Relaxed point defects in WN4Si2 (P63/mmc)

Each is one defect in a periodic cell, named by the atoms that it adds and removes. Nearby atoms may have rearranged, and its site needn't be the most stable one. Unless it was free, the lattice is the bulk crystal's, which may come from another functional.

Si in place of one N atom (N71Si37W18, charge -1), loosely relaxed in r2SCAN+rVV10:
126
Lattice="8.6838 0 0 4.3419 7.5204 0 0 0 19.6825" pbc="T T T"
N 1.447 0.842 1.344
N 4.34 0.842 1.343
N 7.237 0.842 1.343
N 2.893 3.348 1.343
N 5.788 3.349 1.338
N 8.684 3.348 1.343
N 4.342 5.857 1.343
N 7.235 5.857 1.342
N 10.13 5.856 1.346
Si 2.891 1.676 1.839
Si 5.787 1.676 1.831
Si 8.682 1.676 1.839
Si 4.339 4.183 1.831
Si 7.234 4.183 1.831
Si 10.128 4.182 1.838
Si 5.787 6.691 1.838
Si 8.68 6.69 1.838
Si 11.577 6.69 1.838
N 2.883 1.67 3.562
N 5.783 1.673 3.551
N 8.682 1.67 3.562
N 4.335 4.18 3.552
N 7.23 4.18 3.551
N 10.124 4.18 3.559
N 5.783 6.694 3.561
N 8.677 6.687 3.56
N 11.572 6.687 3.56
W 5.78 0.003 4.807
W 4.33 2.506 4.8
W 7.231 2.506 4.8
W 10.123 2.51 4.818
W 5.781 5.021 4.797
W 8.672 5.012 4.806
W 11.572 5.012 4.806
W 7.23 7.519 4.818
W 13.016 7.518 4.818
N 5.782 1.683 6.033
N 4.345 4.176 6.033
N 7.22 4.176 6.035
N 2.884 1.671 6.066
N 8.68 1.671 6.067
N 10.123 4.185 6.056
N 5.783 6.69 6.069
N 8.681 6.683 6.056
N 11.567 6.683 6.055
Si 2.93 1.699 7.827
Si 5.787 1.681 7.765
Si 8.645 1.696 7.827
Si 4.343 4.183 7.766
Si 7.23 4.183 7.769
Si 10.127 4.184 7.802
Si 5.785 6.652 7.829
Si 8.681 6.688 7.801
Si 11.573 6.689 7.8
N 4.399 0.84 8.254
N 7.178 0.841 8.255
N 5.788 3.349 8.256
N 2.921 3.403 8.257
N 8.657 3.401 8.266
N 4.31 5.808 8.258
N 7.267 5.809 8.267
N 10.13 5.856 8.288
Si 1.446 0.839 9.154
N 5.79 1.67 11.413
N 4.341 4.177 11.413
N 7.239 4.178 11.411
N 10.132 4.175 11.415
N 8.682 6.686 11.416
N 11.581 6.686 11.415
N 2.932 1.691 11.473
N 8.646 1.693 11.475
N 5.79 6.64 11.475
Si 1.449 0.837 11.814
Si 4.356 0.838 11.907
Si 7.228 0.838 11.907
Si 5.792 3.344 11.885
Si 2.904 3.352 11.907
Si 8.68 3.352 11.906
Si 4.34 5.84 11.907
Si 7.244 5.84 11.906
Si 10.134 5.85 11.887
N 1.454 0.84 13.6
N 4.359 0.834 13.638
N 7.232 0.834 13.639
N 5.796 3.348 13.624
N 2.902 3.359 13.638
N 8.689 3.359 13.638
N 4.338 5.847 13.638
N 7.253 5.847 13.638
N 10.137 5.854 13.629
W 0.011 0.007 14.87
W 2.899 0.007 14.869
W 5.797 0.004 14.887
W 1.456 2.509 14.87
W 4.352 2.513 14.878
W 7.243 2.513 14.878
W 2.9 5.02 14.886
W 5.798 5.019 14.878
W 8.695 5.02 14.886
N 1.453 0.84 16.118
N 4.344 0.84 16.126
N 7.247 0.841 16.126
N 2.9 3.343 16.125
N 5.795 3.347 16.125
N 8.691 3.343 16.125
N 4.35 5.856 16.126
N 7.241 5.856 16.125
N 10.138 5.854 16.133
Si 1.45 0.837 17.849
Si 4.343 0.837 17.854
Si 7.24 0.837 17.854
Si 2.896 3.343 17.854
Si 5.792 3.344 17.855
Si 8.687 3.343 17.854
Si 4.345 5.851 17.854
Si 7.239 5.852 17.854
Si 10.134 5.851 17.861
N 2.894 1.67 18.33
N 5.79 1.671 18.33
N 8.685 1.67 18.33
N 4.342 4.178 18.33
N 7.237 4.178 18.33
N 10.132 4.177 18.333
N 5.79 6.686 18.33
N 8.684 6.685 18.333
N 11.58 6.685 18.334

Si in place of one N atom (N71Si37W18, charge -3), loosely relaxed in r2SCAN+rVV10:
126
Lattice="8.6838 0 0 4.3419 7.5204 0 0 0 19.6825" pbc="T T T"
N 1.395 0.802 1.434
N 4.289 0.799 1.414
N 7.182 0.801 1.437
N 2.842 3.309 1.44
N 5.736 3.31 1.444
N 8.631 3.309 1.433
N 4.289 5.815 1.445
N 7.187 5.818 1.414
N 10.075 5.817 1.414
Si 2.842 1.631 1.941
Si 5.729 1.631 1.942
Si 7.183 4.148 1.942
Si 10.073 4.148 1.941
Si 5.74 6.648 1.943
Si 8.629 6.649 1.933
Si 11.517 6.648 1.942
Si 8.628 1.635 1.953
Si 4.286 4.142 1.954
N 2.855 1.602 3.653
N 5.691 1.602 3.654
N 8.616 1.627 3.664
N 4.274 4.133 3.674
N 7.182 4.176 3.655
N 10.056 4.171 3.653
N 5.765 6.63 3.656
N 8.618 6.642 3.659
N 11.473 6.627 3.655
W 4.269 2.451 4.927
W 7.128 2.483 4.898
W 10.093 2.479 4.9
W 5.727 4.971 4.929
W 8.616 4.973 4.925
W 11.499 4.969 4.927
W 12.956 7.429 4.899
W 7.173 7.474 4.926
W 10.054 7.471 4.923
N 2.832 1.617 6.195
N 5.709 1.617 6.187
N 4.273 4.133 6.176
N 7.173 4.149 6.195
N 10.057 4.144 6.194
N 5.736 6.637 6.194
N 8.615 6.64 6.18
N 11.496 6.634 6.186
Si 8.606 1.622 6.526
Si 2.815 1.615 7.942
Si 5.715 1.609 7.927
Si 4.275 4.137 7.907
Si 7.186 4.135 7.94
Si 10.045 4.132 7.941
Si 8.613 6.641 7.92
Si 11.491 6.647 7.926
Si 5.73 6.659 7.941
N 4.268 0.789 8.391
N 2.828 3.302 8.395
N 5.726 3.296 8.399
N 4.273 5.814 8.399
N 7.171 5.809 8.406
N 10.057 5.804 8.392
N 1.49 0.735 8.633
N 7.021 0.709 8.615
N 8.619 3.426 8.632
Si 8.584 1.611 8.782
N 8.546 1.594 10.718
N 3.023 1.693 11.186
N 10.208 4.287 11.185
N 5.805 1.71 11.283
N 4.38 4.205 11.321
N 7.335 4.168 11.339
N 8.718 6.71 11.293
N 11.615 6.686 11.284
N 5.826 6.782 11.339
Si 7.244 0.845 11.637
Si 4.38 0.859 11.741
Si 1.454 1.126 11.748
Si 8.934 3.213 11.748
Si 10.165 5.88 11.741
Si 2.866 3.332 11.751
Si 5.854 3.385 11.76
Si 4.406 5.892 11.76
Si 7.264 5.871 11.758
N 7.34 0.902 13.417
N 1.499 0.885 13.525
N 4.38 0.871 13.493
N 2.922 3.366 13.508
N 5.834 3.376 13.51
N 8.747 3.375 13.525
N 4.387 5.882 13.51
N 7.284 5.884 13.513
N 10.175 5.876 13.493
W 0.057 0.039 14.738
W 5.849 0.043 14.721
W 4.388 2.542 14.75
W 7.293 2.549 14.738
W 2.941 0.034 14.76
W 1.492 2.541 14.789
W 2.941 5.048 14.75
W 8.729 5.049 14.761
W 5.839 5.05 14.756
N 1.49 0.856 16.024
N 4.401 0.868 15.998
N 7.286 0.871 15.986
N 2.952 3.383 16.015
N 5.836 3.372 16.007
N 8.717 3.381 16.024
N 4.385 5.886 16.007
N 7.283 5.884 16.018
N 10.182 5.896 15.999
Si 1.484 0.86 17.744
Si 4.383 0.863 17.725
Si 7.275 0.864 17.716
Si 2.934 3.371 17.737
Si 5.827 3.371 17.732
Si 8.718 3.371 17.744
Si 4.38 5.877 17.732
Si 7.273 5.877 17.742
Si 10.17 5.88 17.725
N 2.933 1.696 18.224
N 5.827 1.696 18.218
N 8.716 1.695 18.228
N 4.379 4.205 18.23
N 7.268 4.204 18.236
N 10.167 4.207 18.224
N 5.823 6.707 18.237
N 8.721 6.712 18.222
N 11.614 6.714 18.219

Si in place of one N atom (N71Si37W18, charge +2, atomic moments summing to 0.8 μB), loosely relaxed in r2SCAN+rVV10:
126
Lattice="8.6838 0 0 4.3419 7.5204 0 0 0 19.6825" pbc="T T T"
N 1.455 0.834 1.483
N 4.352 0.831 1.467
N 7.247 0.836 1.483
N 2.901 3.341 1.483
N 5.796 3.34 1.485
N 8.691 3.34 1.483
N 4.348 5.848 1.484
N 7.243 5.846 1.474
N 10.136 5.851 1.463
Si 2.903 1.665 1.954
Si 5.794 1.665 1.954
Si 8.692 1.669 1.975
Si 4.346 4.174 1.962
Si 7.243 4.175 1.961
Si 10.135 4.18 1.952
Si 5.796 6.682 1.96
Si 8.688 6.681 1.951
Si 11.58 6.682 1.951
N 2.928 1.638 3.695
N 5.783 1.655 3.701
N 8.693 1.668 3.717
N 4.348 4.174 3.709
N 7.241 4.173 3.705
N 10.122 4.216 3.693
N 5.8 6.676 3.703
N 8.685 6.679 3.704
N 11.559 6.672 3.697
W 1.495 2.532 4.944
W 8.688 5.011 4.949
W 7.244 7.514 4.945
W 4.35 2.492 4.956
W 7.215 2.491 4.966
W 5.79 5.002 4.951
W 11.574 5.013 4.955
W 4.321 7.485 4.957
W 10.129 7.511 4.958
N 2.928 1.655 6.204
N 5.784 1.65 6.231
N 4.345 4.174 6.213
N 7.239 4.176 6.214
N 10.135 4.208 6.211
N 5.795 6.671 6.205
N 8.677 6.677 6.205
N 11.559 6.677 6.228
Si 8.829 1.694 6.635
Si 2.89 1.691 7.916
Si 4.326 4.171 7.94
Si 7.192 4.168 7.928
Si 10.134 4.172 7.926
Si 5.751 6.65 7.916
Si 8.66 6.676 7.932
Si 5.762 1.67 7.957
Si 11.559 6.668 7.956
N 4.309 0.827 8.439
N 1.316 0.892 8.372
N 8.662 3.248 8.431
N 2.877 3.337 8.44
N 4.322 5.844 8.448
N 7.212 5.845 8.438
N 10.103 5.837 8.442
N 5.772 3.335 8.451
N 7.215 0.829 8.561
Si 8.615 1.654 9.191
N 8.66 1.663 11.029
N 2.866 1.665 11.222
N 5.766 1.667 11.232
N 4.318 4.169 11.239
N 7.212 4.165 11.221
N 10.108 4.165 11.223
N 5.761 6.679 11.218
N 8.66 6.676 11.228
N 11.559 6.674 11.231
Si 4.319 0.825 11.726
Si 2.879 3.339 11.741
Si 5.76 3.34 11.744
Si 4.32 5.834 11.743
Si 7.218 5.845 11.723
Si 10.106 5.844 11.726
Si 1.481 0.796 11.758
Si 7.155 0.794 11.758
Si 8.662 3.402 11.757
N 1.399 0.85 13.449
N 7.253 0.851 13.449
N 8.667 3.303 13.449
N 7.215 5.844 13.45
N 4.324 0.838 13.452
N 2.876 3.338 13.463
N 5.776 3.34 13.465
N 4.328 5.849 13.465
N 10.118 5.844 13.452
W 2.881 0 14.707
W 5.776 0 14.707
W 4.328 2.506 14.716
W 7.221 2.508 14.722
W 10.119 2.508 14.722
W 5.777 5.014 14.717
W 8.67 5.013 14.707
W 11.564 5.013 14.715
W 13.012 7.518 14.723
N 1.435 0.833 15.963
N 4.327 0.828 15.958
N 7.219 0.832 15.963
N 2.88 3.341 15.966
N 5.774 3.341 15.967
N 8.669 3.344 15.963
N 4.327 5.847 15.967
N 7.226 5.85 15.958
N 10.111 5.85 15.958
Si 1.431 0.831 17.71
Si 4.325 0.83 17.707
Si 7.218 0.831 17.71
Si 2.878 3.338 17.712
Si 5.772 3.338 17.713
Si 8.667 3.339 17.71
Si 4.325 5.844 17.713
Si 7.22 5.845 17.707
Si 10.113 5.845 17.707
N 2.877 1.665 18.185
N 5.769 1.664 18.186
N 8.665 1.665 18.182
N 4.323 4.172 18.191
N 7.218 4.173 18.185
N 10.112 4.173 18.185
N 5.771 6.678 18.185
N 8.665 6.679 18.184
N 11.559 6.678 18.186

W in place of one N atom (N71Si36W19, charge +1), loosely relaxed in r2SCAN+rVV10:
126
Lattice="8.6838 0 0 4.3419 7.5204 0 0 0 19.6825" pbc="T T T"
N 1.448 0.828 1.41
N 4.34 0.826 1.385
N 7.231 0.828 1.411
N 2.898 3.342 1.428
N 5.782 3.343 1.431
N 8.682 3.348 1.408
N 4.34 5.851 1.442
N 7.231 5.856 1.415
N 10.133 5.856 1.416
Si 2.897 1.659 1.893
Si 5.779 1.659 1.896
Si 8.679 1.667 1.887
Si 4.338 4.179 1.931
Si 7.232 4.183 1.902
Si 10.129 4.182 1.901
Si 5.785 6.684 1.935
Si 8.68 6.682 1.907
Si 11.574 6.685 1.937
N 2.926 1.627 3.622
N 5.742 1.627 3.625
N 8.675 1.662 3.61
N 7.231 4.213 3.634
N 10.125 4.209 3.632
N 4.334 4.193 3.675
N 5.781 6.677 3.676
N 8.677 6.672 3.651
N 11.57 6.679 3.677
W 1.463 2.498 4.8
W 7.201 2.504 4.804
W 8.678 0.033 4.947
W 4.332 2.499 4.903
W 5.786 5.002 4.935
W 8.677 4.997 4.898
W 11.56 5.003 4.938
W 7.234 7.507 4.907
W 10.117 7.507 4.909
N 2.882 1.668 6.142
N 5.786 1.67 6.142
N 7.337 4.064 6.239
N 10.016 4.065 6.241
N 4.335 4.176 6.188
N 5.792 6.706 6.181
N 8.677 6.669 6.16
N 11.563 6.709 6.186
W 8.675 2.24 6.887
Si 2.873 1.731 7.868
Si 5.808 1.732 7.868
Si 4.339 4.217 7.919
Si 5.771 6.723 7.894
Si 8.682 6.72 7.888
Si 11.592 6.724 7.895
Si 7.213 4.187 8.005
Si 10.149 4.189 8.003
N 4.343 0.879 8.362
N 2.922 3.377 8.449
N 4.342 5.895 8.417
N 7.229 5.888 8.409
N 10.138 5.888 8.407
N 1.417 0.901 8.473
N 7.271 0.901 8.467
N 5.759 3.377 8.453
N 8.684 3.424 8.764
Si 8.685 1.671 9.206
N 8.685 1.663 11.077
N 2.893 1.681 11.262
N 5.794 1.681 11.263
N 4.343 4.186 11.274
N 7.231 4.186 11.267
N 10.139 4.185 11.269
N 5.788 6.692 11.257
N 8.685 6.692 11.259
N 11.583 6.692 11.26
Si 4.345 0.842 11.744
Si 7.243 5.861 11.747
Si 10.132 5.861 11.748
Si 1.504 0.811 11.779
Si 7.187 0.812 11.781
Si 2.905 3.355 11.764
Si 5.785 3.355 11.764
Si 8.686 3.413 11.766
Si 4.345 5.851 11.762
N 1.425 0.862 13.474
N 4.349 0.85 13.476
N 7.273 0.863 13.475
N 8.69 3.319 13.467
N 2.902 3.352 13.49
N 5.796 3.353 13.49
N 4.349 5.864 13.488
N 7.24 5.861 13.477
N 10.141 5.861 13.478
W 0.009 0.01 14.744
W 2.904 0.014 14.729
W 5.799 0.014 14.729
W 1.458 2.521 14.741
W 4.351 2.518 14.739
W 7.244 2.522 14.742
W 2.903 5.028 14.738
W 5.799 5.028 14.738
W 8.693 5.025 14.727
N 1.457 0.847 15.986
N 4.349 0.841 15.983
N 7.242 0.847 15.986
N 2.902 3.354 15.989
N 5.797 3.355 15.989
N 8.691 3.357 15.984
N 4.349 5.86 15.989
N 7.249 5.863 15.981
N 10.133 5.863 15.981
Si 1.452 0.843 17.732
Si 4.346 0.842 17.732
Si 7.24 0.843 17.732
Si 2.899 3.351 17.734
Si 5.793 3.351 17.734
Si 8.688 3.351 17.731
Si 4.346 5.856 17.734
Si 7.241 5.858 17.73
Si 10.135 5.858 17.73
N 2.897 1.677 18.202
N 5.791 1.677 18.202
N 8.686 1.678 18.201
N 4.344 4.184 18.205
N 7.239 4.185 18.201
N 10.133 4.185 18.201
N 5.792 6.69 18.2
N 8.686 6.69 18.2
N 11.58 6.69 18.2

W in place of one N atom (N71Si36W19, charge +3), loosely relaxed in r2SCAN+rVV10:
126
Lattice="8.6838 0 0 4.3419 7.5204 0 0 0 19.6825" pbc="T T T"
N 1.416 0.849 1.423
N 4.308 0.855 1.442
N 7.188 0.853 1.423
N 8.639 3.368 1.421
N 7.198 5.863 1.442
N 10.078 5.876 1.403
N 2.857 3.363 1.457
N 5.75 3.359 1.456
N 4.303 5.865 1.46
Si 2.859 1.683 1.893
Si 5.749 1.688 1.922
Si 8.641 1.688 1.852
Si 4.306 4.192 1.922
Si 7.194 4.194 1.917
Si 10.082 4.208 1.87
Si 5.755 6.701 1.897
Si 8.637 6.704 1.903
Si 11.522 6.701 1.874
N 8.648 1.681 3.598
N 10.064 4.263 3.625
N 11.46 6.679 3.628
N 2.876 1.656 3.658
N 5.745 1.685 3.68
N 4.318 4.182 3.683
N 7.186 4.194 3.677
N 5.782 6.696 3.663
N 8.621 6.709 3.671
W 10.103 2.587 4.782
W 12.932 7.479 4.796
W 2.855 0.014 4.931
W 5.729 0.014 4.916
W 4.295 2.515 4.941
W 7.238 2.499 4.923
W 5.745 5.027 4.94
W 8.627 5.041 4.913
W 11.534 5.023 4.91
N 5.783 1.667 6.177
N 4.309 4.187 6.192
N 7.225 4.173 6.175
N 10.085 4.198 6.155
N 8.643 6.697 6.174
N 11.531 6.693 6.157
N 2.729 1.641 6.28
N 5.721 6.833 6.282
W 9.208 1.366 6.697
Si 5.847 1.669 7.886
Si 7.262 4.12 7.888
Si 4.372 4.155 7.927
Si 10.177 4.155 7.886
Si 11.617 6.648 7.887
Si 8.714 6.662 7.905
Si 2.961 1.666 8.045
Si 5.823 6.622 8.049
N 4.41 0.814 8.41
N 7.387 0.856 8.365
N 8.739 3.199 8.374
N 2.925 3.34 8.433
N 5.826 3.318 8.409
N 4.358 5.821 8.436
N 7.288 5.796 8.415
N 10.164 5.828 8.377
N 1.494 0.807 8.65
Si 8.712 1.651 9.254
N 8.685 1.671 11.057
N 2.902 1.673 11.236
N 5.8 1.671 11.232
N 4.349 4.175 11.245
N 7.243 4.172 11.228
N 10.138 4.172 11.231
N 5.793 6.68 11.233
N 8.69 6.683 11.232
N 11.59 6.686 11.231
Si 4.353 0.831 11.745
Si 7.251 5.85 11.745
Si 10.136 5.852 11.742
Si 1.522 0.796 11.783
Si 7.18 0.798 11.786
Si 2.91 3.348 11.762
Si 5.792 3.346 11.76
Si 8.691 3.419 11.782
Si 4.35 5.839 11.763
N 4.354 0.845 13.467
N 1.425 0.859 13.466
N 7.279 0.859 13.469
N 2.902 3.347 13.479
N 5.803 3.347 13.478
N 8.693 3.312 13.467
N 4.352 5.857 13.479
N 7.244 5.852 13.466
N 10.146 5.853 13.465
W 0.013 0.005 14.738
W 2.907 0.008 14.721
W 5.802 0.008 14.722
W 1.462 2.516 14.737
W 4.354 2.514 14.73
W 7.246 2.517 14.738
W 2.906 5.022 14.73
W 5.802 5.022 14.73
W 8.697 5.022 14.721
N 1.46 0.841 15.979
N 4.351 0.837 15.973
N 7.245 0.841 15.979
N 2.905 3.35 15.981
N 5.798 3.35 15.981
N 8.694 3.353 15.979
N 4.352 5.855 15.981
N 7.251 5.859 15.973
N 10.136 5.859 15.974
Si 1.452 0.84 17.723
Si 4.346 0.84 17.72
Si 7.239 0.84 17.723
Si 2.899 3.348 17.724
Si 5.792 3.348 17.725
Si 8.687 3.349 17.723
Si 4.346 5.853 17.724
Si 7.241 5.855 17.719
Si 10.134 5.855 17.721
N 2.897 1.675 18.207
N 5.79 1.675 18.205
N 8.685 1.675 18.207
N 4.343 4.182 18.211
N 7.238 4.183 18.205
N 10.133 4.182 18.208
N 5.791 6.688 18.206
N 8.685 6.689 18.204
N 11.58 6.688 18.208

W in place of one N atom (N71Si36W19, charge -1, atomic moments summing to 1.6 μB), loosely relaxed in r2SCAN+rVV10:
126
Lattice="8.6838 0 0 4.3419 7.5204 0 0 0 19.6825" pbc="T T T"
N 1.447 0.836 1.368
N 4.34 0.836 1.368
N 7.238 0.836 1.368
N 2.894 3.341 1.368
N 5.789 3.343 1.361
N 8.685 3.341 1.367
N 10.131 5.849 1.371
N 4.343 5.851 1.368
N 7.236 5.851 1.367
Si 2.892 1.669 1.879
Si 5.787 1.67 1.868
Si 8.683 1.669 1.879
Si 4.34 4.176 1.868
Si 7.234 4.176 1.869
Si 10.129 4.175 1.876
Si 5.787 6.684 1.879
Si 8.681 6.683 1.876
Si 11.577 6.684 1.876
N 2.882 1.662 3.598
N 5.784 1.666 3.585
N 8.684 1.662 3.598
N 4.335 4.173 3.585
N 7.232 4.173 3.586
N 10.125 4.167 3.594
N 5.783 6.687 3.598
N 8.673 6.681 3.594
N 11.576 6.681 3.594
W 4.33 2.497 4.839
W 7.233 2.497 4.84
W 5.782 5.011 4.839
W 8.676 5.006 4.842
W 11.569 5.006 4.842
W 10.123 7.512 4.841
W 10.124 2.496 4.863
W 7.225 7.516 4.862
W 13.022 7.515 4.861
N 2.885 1.663 6.12
N 5.783 1.676 6.063
N 8.683 1.66 6.118
N 4.345 4.168 6.064
N 7.223 4.168 6.067
N 10.124 4.176 6.089
N 5.781 6.687 6.116
N 8.682 6.676 6.09
N 11.566 6.675 6.091
Si 5.789 1.669 7.794
Si 4.343 4.177 7.796
Si 7.228 4.174 7.8
Si 10.125 4.17 7.837
Si 8.679 6.68 7.837
Si 11.568 6.677 7.84
Si 2.903 1.672 7.903
Si 8.679 1.656 7.9
Si 5.777 6.688 7.898
N 4.412 0.824 8.295
N 7.168 0.824 8.297
N 5.787 3.339 8.289
N 2.922 3.405 8.293
N 8.652 3.392 8.29
N 4.3 5.796 8.297
N 7.265 5.798 8.291
N 10.123 5.841 8.329
W 1.462 0.858 9.489
N 2.876 1.66 11.375
N 5.79 1.673 11.361
N 8.701 1.659 11.377
N 4.342 4.179 11.36
N 7.24 4.181 11.358
N 10.133 4.179 11.361
N 5.788 6.707 11.376
N 8.685 6.686 11.361
N 11.576 6.684 11.358
Si 4.351 0.835 11.836
Si 7.233 0.833 11.835
Si 5.792 3.346 11.833
Si 2.898 3.352 11.837
Si 8.687 3.352 11.836
Si 4.337 5.85 11.835
Si 7.245 5.85 11.836
Si 10.133 5.852 11.827
Si 1.447 0.837 11.978
N 4.339 0.842 13.578
N 7.251 0.841 13.578
N 2.898 3.34 13.578
N 5.796 3.349 13.576
N 8.692 3.341 13.578
N 4.352 5.862 13.578
N 7.238 5.861 13.578
N 10.137 5.855 13.571
N 1.454 0.842 13.651
W 5.796 0.008 14.826
W 4.352 2.514 14.829
W 7.243 2.513 14.83
W 2.901 5.02 14.825
W 5.796 5.021 14.829
W 8.692 5.021 14.825
W 0.002 0.004 14.852
W 2.909 0.004 14.852
W 10.139 2.523 14.852
N 1.454 0.842 16.101
N 4.354 0.842 16.084
N 7.236 0.841 16.084
N 5.796 3.349 16.079
N 2.905 3.354 16.084
N 8.685 3.354 16.084
N 4.344 5.849 16.084
N 7.246 5.848 16.084
N 10.137 5.855 16.074
Si 1.45 0.838 17.833
Si 4.346 0.839 17.822
Si 7.238 0.839 17.822
Si 2.898 3.346 17.822
Si 5.792 3.345 17.818
Si 8.685 3.346 17.822
Si 4.344 5.85 17.822
Si 7.239 5.85 17.822
Si 10.134 5.852 17.812
N 2.898 1.673 18.293
N 5.79 1.673 18.291
N 8.682 1.673 18.293
N 4.344 4.178 18.291
N 7.236 4.178 18.291
N 10.132 4.18 18.286
N 5.79 6.683 18.293
N 8.685 6.685 18.286
N 11.578 6.685 18.287

W in place of one N atom (N71Si36W19, charge -3), relaxed in r2SCAN+rVV10:
126
Lattice="8.6838 0 0 4.3419 7.5204 0 0 0 19.6825" pbc="T T T"
N 1.435 0.83 1.368
N 4.328 0.829 1.368
N 7.227 0.83 1.367
N 2.882 3.335 1.368
N 5.778 3.337 1.361
N 8.673 3.334 1.368
N 4.331 5.845 1.367
N 7.224 5.845 1.368
N 10.119 5.843 1.372
Si 2.879 1.662 1.879
Si 5.775 1.664 1.867
Si 8.671 1.662 1.879
Si 4.328 4.17 1.867
Si 7.223 4.17 1.868
Si 10.117 4.169 1.878
Si 5.775 6.678 1.879
Si 8.668 6.677 1.878
Si 11.565 6.677 1.876
N 2.865 1.653 3.593
N 5.767 1.658 3.578
N 8.67 1.653 3.593
N 4.32 4.164 3.578
N 7.219 4.166 3.579
N 10.11 4.16 3.591
N 5.767 6.68 3.593
N 8.659 6.673 3.59
N 11.561 6.674 3.589
W 4.309 2.486 4.836
W 7.219 2.487 4.834
W 5.766 5.005 4.834
W 8.661 4.998 4.84
W 11.555 4.997 4.837
W 10.107 7.506 4.836
W 10.108 2.486 4.859
W 7.209 7.508 4.859
W 13.005 7.507 4.859
N 2.862 1.651 6.124
N 5.767 1.67 6.056
N 8.667 1.654 6.118
N 4.331 4.157 6.056
N 7.205 4.159 6.061
N 10.11 4.165 6.093
N 5.767 6.676 6.116
N 8.665 6.67 6.091
N 11.549 6.667 6.085
Si 5.768 1.656 7.793
Si 4.32 4.167 7.794
Si 7.21 4.163 7.798
Si 11.555 6.672 7.842
Si 8.7 1.657 7.934
Si 10.115 4.143 7.855
Si 5.782 6.7 7.931
Si 8.652 6.685 7.853
Si 2.813 1.626 7.959
N 4.395 0.828 8.289
N 7.15 0.818 8.272
N 5.769 3.331 8.272
N 2.918 3.391 8.29
N 8.623 3.395 8.288
N 4.283 5.783 8.271
N 7.253 5.773 8.286
N 10.106 5.832 8.316
W 1.404 0.804 9.513
N 2.887 1.668 11.366
N 5.813 1.681 11.355
N 8.724 1.667 11.384
N 4.36 4.192 11.36
N 7.259 4.191 11.362
N 10.152 4.191 11.361
N 5.807 6.72 11.39
N 8.705 6.698 11.36
N 11.592 6.692 11.36
Si 7.257 0.844 11.84
Si 4.362 0.853 11.832
Si 2.916 3.353 11.838
Si 5.808 3.354 11.84
Si 8.71 3.358 11.839
Si 4.358 5.863 11.841
Si 7.263 5.865 11.842
Si 10.149 5.861 11.839
Si 1.469 0.849 11.993
N 4.358 0.85 13.571
N 7.264 0.853 13.576
N 2.911 3.354 13.578
N 5.815 3.357 13.576
N 8.711 3.352 13.577
N 4.366 5.868 13.578
N 7.258 5.87 13.579
N 10.153 5.861 13.576
N 1.472 0.852 13.663
W 5.807 0.018 14.823
W 4.363 2.518 14.825
W 7.264 2.525 14.829
W 2.921 5.031 14.828
W 5.812 5.032 14.829
W 8.705 5.026 14.833
W 0.008 0.005 14.855
W 2.938 0.014 14.852
W 1.47 2.539 14.856
N 1.473 0.848 16.097
N 4.375 0.853 16.088
N 7.245 0.855 16.085
N 2.924 3.365 16.084
N 5.811 3.356 16.077
N 8.698 3.36 16.088
N 4.362 5.851 16.088
N 7.258 5.858 16.086
N 10.156 5.866 16.078
Si 1.464 0.845 17.815
Si 4.36 0.846 17.813
Si 7.25 0.846 17.809
Si 2.912 3.353 17.809
Si 5.804 3.352 17.803
Si 8.698 3.353 17.812
Si 4.357 5.857 17.812
Si 7.252 5.858 17.809
Si 10.148 5.859 17.8
N 2.911 1.681 18.295
N 5.803 1.682 18.298
N 8.695 1.679 18.294
N 4.357 4.185 18.298
N 7.248 4.185 18.294
N 10.145 4.187 18.291
N 5.802 6.691 18.297
N 8.698 6.692 18.291
N 11.591 6.693 18.292
